Relaxed crystal structures

Ti7TaN8 (Fm-3m), relaxed in r2SCAN:
{"group": "Fm-3m", "cell": {"a": 8.513}, "sites": [["Ti", "4a", 0, 0, 0], ["Ti", "24d", 0, 0.25, 0.25], ["Ta", "4b", 0.5, 0.5, 0.5], ["N", "8c", 0.25, 0.25, 0.25], ["N", "24e", 0.2483, 0, 0]]}

TiRhZn (P-3m1), relaxed in r2SCAN:
{"group": "P-3m1", "cell": {"a": 4.361, "c": 5.253}, "sites": [["Ti", "2d", "1/3", "2/3", 0.1898], ["Rh", "2d", "1/3", "2/3", 0.7008], ["Zn", "1a", 0, 0, 0], ["Zn", "1b", 0, 0, 0.5]]}

Ti3MoRh (Cmcm), relaxed in r2SCAN:
{"group": "Cmcm", "cell": {"a": 4.429, "b": 15.791, "c": 4.432}, "sites": [["Ti", "4c", 0, 0.0573, 0.25], ["Ti", "4c", 0, 0.2495, 0.25], ["Ti", "4c", 0, 0.4404, 0.25], ["Mo", "4c", 0, 0.85, 0.25], ["Rh", "4c", 0, 0.6501, 0.25]]}

Ti3Ir2In3 (P-62m), relaxed in r2SCAN:
{"group": "P-62m", "cell": {"a": 7.338, "c": 3.03}, "sites": [["Ti", "3f", 0.4189, 0, 0], ["Ir", "2d", "1/3", "2/3", 0.5], ["In", "3g", 0.7649, 0, 0.5]]}

Ti4BN2 (Cmcm), relaxed in r2SCAN:
{"group": "Cmcm", "cell": {"a": 3.047, "b": 9.879, "c": 10.212}, "sites": [["Ti", "4a", 0, 0, 0], ["Ti", "4c", 0, 0.4421, 0.25], ["Ti", "8f", 0, 0.2697, 0.6158], ["B", "4c", 0, 0.1064, 0.25], ["N", "8f", 0, 0.3642, 0.0632]]}

Ti4BN2 (Cmcm), relaxed in r2SCAN:
{"group": "Cmcm", "cell": {"a": 3.08, "b": 33.24, "c": 3.009}, "sites": [["Ti", "4c", 0, 0.0375, 0.25], ["Ti", "4c", 0, 0.4005, 0.25], ["Ti", "4c", 0, 0.1585, 0.25], ["Ti", "4c", 0, 0.2763, 0.25], ["B", "4c", 0, 0.4858, 0.25], ["N", "4c", 0, 0.0979, 0.25], ["N", "4c", 0, 0.3379, 0.25]]}

ScHfTi6N8 (Fm-3m), relaxed in r2SCAN:
{"group": "Fm-3m", "cell": {"a": 8.621}, "sites": [["Sc", "4a", 0, 0, 0], ["Ti", "24d", 0, 0.25, 0.25], ["Hf", "4b", 0.5, 0.5, 0.5], ["N", "8c", 0.25, 0.25, 0.25], ["N", "24e", 0.2498, 0, 0]]}

MgTi3N4 (Pm-3m), relaxed in r2SCAN:
{"group": "Pm-3m", "cell": {"a": 4.233}, "sites": [["Mg", "1a", 0, 0, 0], ["Ti", "3c", 0, 0.5, 0.5], ["N", "1b", 0.5, 0.5, 0.5], ["N", "3d", 0.5, 0, 0]]}

DyTiSi (P4/nmm), relaxed in r2SCAN:
{"group": "P4/nmm", "origin": 2, "cell": {"a": 4.011, "c": 7.655}, "sites": [["Dy", "2c", 0.25, 0.25, 0.3487], ["Ti", "2a", 0.75, 0.25, 0], ["Si", "2c", 0.25, 0.25, 0.763]]}

Ti3Rh2In3 (P-62m), relaxed in r2SCAN:
{"group": "P-62m", "cell": {"a": 7.276, "c": 3.069}, "sites": [["Ti", "3f", 0.4189, 0, 0], ["Rh", "2d", "1/3", "2/3", 0.5], ["In", "3g", 0.7635, 0, 0.5]]}

TiRhZn (P4/nmm), relaxed in r2SCAN:
{"group": "P4/nmm", "origin": 2, "cell": {"a": 3.086, "c": 9.035}, "sites": [["Ti", "2c", 0.25, 0.25, 0.0997], ["Rh", "2c", 0.25, 0.25, 0.7455], ["Zn", "2c", 0.25, 0.25, 0.4241]]}
